Relaxed surfaces of Hg3PbSn2K6 (Cmcm)

Miller indices refer to the conventional cell with roughly a = 15.6 Å, b = 9.0 Å, c = 11.9 Å. A slab's termination, or an adsorbate's site, needn't be the most stable one. Unless it was free, the lattice is the bulk crystal's, which may come from another functional.

A (001) slab (6 Hg, 12 K, 2 Pb and 4 Sn atoms), relaxed in r2SCAN+rVV10:
24
Lattice="9.0298 0 0 -4.5148 7.8201 0 0 0 25.3381" pbc="T T F"
K 1.508 2.611 7.719
K 6.012 5.213 7.723
K 1.509 7.814 7.723
Hg 0.027 0.048 9.695
Hg 4.542 2.558 9.693
Sn 7.522 2.606 9.7
Hg -0.056 5.212 9.693
Pb 3.011 5.215 9.68
Sn -1.504 7.818 9.7
K 1.513 2.62 11.585
K 6.005 5.213 11.609
K 1.512 7.807 11.609
K 3.003 0.013 13.729
K -1.49 2.607 13.729
K 3.002 5.2 13.753
Sn 6.019 0.002 15.638
Hg 4.571 2.608 15.645
Sn -3.007 5.214 15.638
Hg -0.027 5.262 15.645
Hg 4.488 7.773 15.643
Pb 1.504 2.605 15.658
K 3.006 0.006 17.615
K -1.497 2.607 17.615
K 3.007 5.209 17.619
